Relaxed structures from a DFT study of the aqueous cleavage of the Si-N bond of Si(NH2)3-N(SiH3)2 (a cluster model of silicon nitride) by HF; 3 further explicit waters

They can include metastable forms and fragments. Learned potentials proposed many of the starting structures.

The reactants' complex (1 F, 19 H, 4 N, 3 O and 3 Si atoms, singlet), relaxed in B3LYP-D4 in a continuum of water:
30
pbc="F F F"
N 1.778 0.451 0.564
Si 0.399 -0.518 0.296
N -0.903 0.468 1.14
N 0.054 -0.657 -1.341
N 0.408 -2.045 1.084
Si 1.831 -2.533 1.985
Si -0.934 -3.166 0.994
F -1.338 2.806 0.079
O 0.128 1.859 -3.192
O 1.129 2.998 -0.814
O -2.465 2.199 -2.176
H 2.646 0.202 0.091
H 1.978 0.82 1.494
H -0.69 0.625 2.133
H -1.815 -0.005 1.121
H -0.297 -1.509 -1.768
H 0.055 0.138 -1.985
H 2.069 -1.644 3.147
H 3.041 -2.537 1.129
H 1.569 -3.912 2.468
H -2.073 -2.447 0.374
H -0.596 -4.353 0.171
H -1.315 -3.626 2.351
H -1.067 1.437 0.7
H -0.823 1.984 -2.971
H 0.589 2.29 -2.438
H 0.198 3.037 -0.47
H 1.482 2.193 -0.377
H -2.086 2.474 -1.293
H -2.953 2.971 -2.497

The products' complex (1 F, 19 H, 4 N, 3 O and 3 Si atoms, singlet), relaxed in B3LYP-D4 in a continuum of water:
30
pbc="F F F"
N -0.014 -1.759 1.45
Si -1.097 -0.483 1.946
N 0.342 0.824 1.53
N -2.124 0.323 0.778
N 1.427 0.502 -1.405
Si 0.634 1.792 -2.247
Si 3.112 0.311 -1.052
F -2.337 -1.609 2.316
O -2.366 -0.775 -1.787
O 0.011 -2.155 -1.359
O -1.024 0.115 3.518
H 0.921 -0.4 -1.437
H -0.249 -2.691 1.788
H 0.665 0.77 0.55
H 1.167 0.676 2.12
H -3.122 0.234 0.967
H -1.926 1.296 0.547
H -0.615 2.187 -1.547
H 1.559 2.951 -2.281
H 0.268 1.421 -3.64
H 3.707 1.657 -0.874
H 3.264 -0.472 0.201
H 3.864 -0.401 -2.121
H -2.252 -0.365 -0.882
H -0.022 -2.048 -0.372
H 0.991 -1.618 1.54
H -2.352 -0.03 -2.406
H -0.826 -1.734 -1.656
H 0.045 1.79 1.696
H -1.651 -0.309 4.121

An intermediate (1 F, 19 H, 4 N, 3 O and 3 Si atoms, singlet), relaxed in B3LYP-D4 in a continuum of water:
30
pbc="F F F"
N -0.473 -2.012 0.984
Si -0.329 -0.735 -0.146
N 0.232 0.454 1.317
N -1.017 -1.978 -1.553
N 1.211 -0.56 -0.993
Si 2.498 -1.628 -0.539
Si 1.345 0.617 -2.259
F -2.132 2.472 0.548
O 0.264 3.455 0.695
O -2.222 1.298 2.863
O -1.487 0.317 -0.665
H -0.261 -1.92 1.973
H -0.79 -2.948 0.754
H -0.689 3.164 0.648
H 1.053 0.094 1.811
H -0.448 -2.823 -1.665
H -1.042 -1.52 -2.468
H 3.717 -1.276 -1.308
H 2.806 -1.517 0.911
H 2.165 -3.051 -0.815
H 2.716 0.571 -2.822
H 0.379 0.343 -3.357
H 1.079 1.993 -1.77
H -1.976 -2.288 -1.363
H 0.351 3.893 1.554
H 0.479 1.401 0.996
H -2.937 0.646 2.835
H -2.279 1.784 1.993
H -0.511 0.586 2.022
H -1.704 1.168 -0.18

An intermediate (1 F, 19 H, 4 N, 3 O and 3 Si atoms, singlet), relaxed in B3LYP-D4 in a continuum of water:
30
pbc="F F F"
N -0.324 -1.381 -0.832
Si -0.102 0.324 -0.533
N 1.337 1.094 0.074
N -0.568 -0.061 1.402
N -1.54 1.347 -0.695
Si -1.366 3.045 -0.414
Si -3.021 0.608 -1.197
F 0.452 0.531 -2.145
O 2.09 -2.868 -0.848
O 1.539 -1.649 2.808
O 3.238 -0.931 0.763
H -0.894 -1.948 -0.208
H -0.511 -1.643 -1.798
H 1.857 1.677 -0.579
H 2.63 -0.198 0.485
H -0.633 0.801 1.951
H -1.482 -0.513 1.491
H -0.938 3.326 0.984
H -2.668 3.718 -0.646
H -0.353 3.662 -1.31
H -4.088 1.635 -1.266
H -3.451 -0.451 -0.243
H -2.905 -0.036 -2.533
H 0.116 -0.668 1.887
H 1.41 -2.607 2.749
H 1.247 -2.337 -0.842
H 2.367 -2.882 -1.777
H 2.218 -1.442 2.118
H 1.352 1.513 1.001
H 2.991 -1.666 0.154

An intermediate (1 F, 19 H, 4 N, 3 O and 3 Si atoms, singlet), relaxed in B3LYP-D4 in a continuum of water:
30
pbc="F F F"
N -0.416 -0.25 1.506
Si 0.167 0.269 -0.004
N -1.531 1.143 -0.355
N 1.697 -0.914 0.187
N 1.12 1.734 -0.108
Si 1.425 2.579 1.381
Si 1.718 2.277 -1.647
F -0.009 -0.402 -1.503
O 0.584 -3.545 0.117
O -3.398 -1.014 -0.463
O -1.892 -3.081 -0.322
H 0.086 -0.88 2.124
H -1.314 0.022 1.894
H -2.295 0.433 -0.425
H -1.521 1.66 -1.239
H 2.229 -0.746 1.047
H 2.36 -0.811 -0.586
H 0.16 3.011 2.029
H 2.158 1.723 2.349
H 2.245 3.778 1.088
H 0.601 2.532 -2.594
H 2.601 1.254 -2.267
H 2.487 3.528 -1.46
H 1.387 -1.911 0.195
H -2.811 -1.867 -0.429
H 0.637 -3.991 0.975
H -0.427 -3.385 -0.046
H -3.874 -1.064 -1.305
H -1.798 1.816 0.37
H -2.378 -3.896 -0.511

An intermediate (1 F, 19 H, 4 N, 3 O and 3 Si atoms, singlet), relaxed in B3LYP-D4 in a continuum of water:
30
pbc="F F F"
N 1.078 -1.427 -1.027
Si 0.321 -0.311 0.211
N 2.098 0 1.081
N -1.488 -0.604 -0.512
N -0.436 0.746 1.529
Si -0.981 0.018 2.989
Si -0.565 2.438 1.229
F 0.089 -1.689 1.232
O -0.5 -2.025 -3.114
O -0.535 0.788 -3.415
O 0.497 1.078 -0.845
H 1.45 -2.285 -0.617
H 1.851 -0.991 -1.534
H 2.167 -0.562 1.935
H 2.901 -0.254 0.5
H -1.522 -1.223 -1.328
H -1.924 0.278 -0.794
H -2.066 -0.985 2.793
H 0.096 -0.644 3.777
H -1.552 1.066 3.881
H -1.466 2.806 0.103
H -1.161 3.081 2.437
H 0.738 3.128 1.021
H -2.098 -1.015 0.198
H -0.56 -0.192 -3.47
H 0.145 -1.871 -2.33
H -0.033 -2.606 -3.731
H -0.177 0.949 -2.511
H 2.227 0.975 1.367
H 1.404 1.333 -1.058

An intermediate (1 F, 19 H, 4 N, 3 O and 3 Si atoms, singlet), relaxed in B3LYP-D4 in a continuum of water:
30
pbc="F F F"
N 0.944 0.248 1.48
Si 0.653 0.81 -0.228
N -0.893 1.61 0.242
N 1.771 2.437 0.012
N -0.317 -1.004 -0.665
Si -1.408 -0.828 -2.081
Si 0.804 -2.401 -0.738
F 2.109 -0.022 -0.717
O -2.826 -0.112 1.248
O -0.747 -1.616 2.491
O 0.383 1.235 -1.904
H 0.755 0.976 2.171
H 1.902 -0.06 1.644
H -0.829 2.155 1.103
H -1.275 2.23 -0.471
H 1.637 2.882 0.924
H 1.562 3.142 -0.7
H -2.315 -2.007 -2.031
H -2.242 0.38 -2.006
H -0.623 -0.931 -3.326
H 1.546 -2.357 -2.012
H 1.685 -2.441 0.44
H -0.038 -3.626 -0.736
H 2.77 2.223 -0.067
H -0.93 -1.166 0.143
H -2.258 -0.672 1.818
H -0.07 -0.934 2.148
H -0.661 -1.602 3.455
H -2.173 0.538 0.848
H 1.086 0.918 -2.486
